Relaxed surfaces of AgTcO3 (R-3c)

Miller indices refer to the conventional cell with roughly a = 5.5 Å, c = 13.4 Å. A slab's termination, or an adsorbate's site, needn't be the most stable one. Unless it was free, the lattice is the bulk crystal's, which may come from another functional.

A (02-21) slab (20 Ag, 60 O and 20 Tc atoms), relaxed in r2SCAN with the first 34 atoms held:
100
Lattice="9.45 0 0 -3.0136 10.3763 0 0 0 25.7299" pbc="T T F"
Tc 4.725 4.226 10.997
Tc 3.218 9.414 10.997
O 6.93 0.816 11.353
O 5.423 6.004 11.353
O 2.418 0.432 11.588
Ag 1.558 3.286 11.581
O 0.911 5.62 11.588
Ag 0.051 8.474 11.581
O 6.283 3.44 11.835
O 4.776 8.629 11.835
Tc 7.841 2.336 12.15
Tc 6.334 7.524 12.15
O -0.051 1.232 12.466
O -1.558 6.42 12.466
Ag 4.674 1.386 12.719
O 3.814 4.24 12.713
Ag 3.167 6.575 12.719
O 2.307 9.428 12.713
O -0.698 3.856 12.947
O -2.205 9.044 12.947
Tc 1.507 0.446 13.304
Tc 0 5.634 13.304
O 2.205 2.225 13.66
O 0.698 7.413 13.66
O 7.143 1.84 13.895
Ag 6.283 4.694 13.888
O 5.636 7.028 13.895
Ag 4.776 9.882 13.888
O 1.558 4.849 14.142
O 0.051 10.037 14.142
Tc 3.116 3.745 14.458
Tc 1.609 8.933 14.458
O 4.674 2.64 14.773
O 3.167 7.828 14.773
O 5.5 4.898 6.459
O 3.993 10.087 6.459
Ag 5.403 0.857 7.195
Ag 3.896 6.045 7.195
O 8.007 3.611 7.594
O 6.5 8.799 7.594
Tc 6.615 4.722 7.807
Tc 5.108 9.91 7.807
Ag 2.945 3.625 8.045
Ag 1.439 8.813 8.046
O 3.733 1.6 8.093
O 2.226 6.788 8.093
O 8.816 1.137 8.164
O 7.309 6.325 8.163
Tc 0.011 2.914 8.807
Tc -1.496 8.102 8.807
O 0.884 4.564 8.892
O -0.623 9.752 8.892
O 5.689 4.107 9.207
O 4.182 9.295 9.207
O 1.485 1.968 9.591
O -0.022 7.156 9.591
Tc 3.2 0.959 9.819
Tc 1.694 6.147 9.819
O 3.252 5.033 10.084
O 1.745 10.221 10.083
O 8.455 2.936 10.358
O 6.948 8.124 10.358
Ag 0.011 0.052 10.458
Ag -1.495 5.241 10.457
O 4.009 2.467 10.662
O 2.502 7.656 10.662
Ag -0.15 2.765 15.006
Ag -1.656 7.952 15.006
O 0.652 0.46 15.112
O -0.854 5.648 15.112
O 5.546 0.045 15.219
O 4.039 5.233 15.219
Tc 6.174 1.802 15.609
Tc 4.667 6.99 15.609
O 6.864 3.66 15.988
O 5.357 8.848 15.988
O 2.351 3.199 16.219
O 0.844 8.386 16.219
Ag 3.122 0.808 16.318
Ag 1.616 5.996 16.318
O 7.792 1.164 16.459
O 6.285 6.353 16.459
Tc 7.65 5.156 16.858
Tc 6.143 10.345 16.858
O 5.088 1.555 17.269
O -0.112 4.097 17.315
O 3.581 6.746 17.268
O -1.619 9.285 17.315
Tc 1.352 3.154 17.715
Tc -0.155 8.342 17.715
O 0.807 1.479 17.875
O -0.7 6.668 17.876
Ag 4.43 4.935 18.247
Ag 2.926 10.12 18.247
O 6.927 4.758 18.498
O 5.42 9.946 18.498
Ag 6.087 2.838 18.578
Ag 4.584 8.024 18.58
O 2.351 3.807 18.948
O 0.845 8.995 18.948
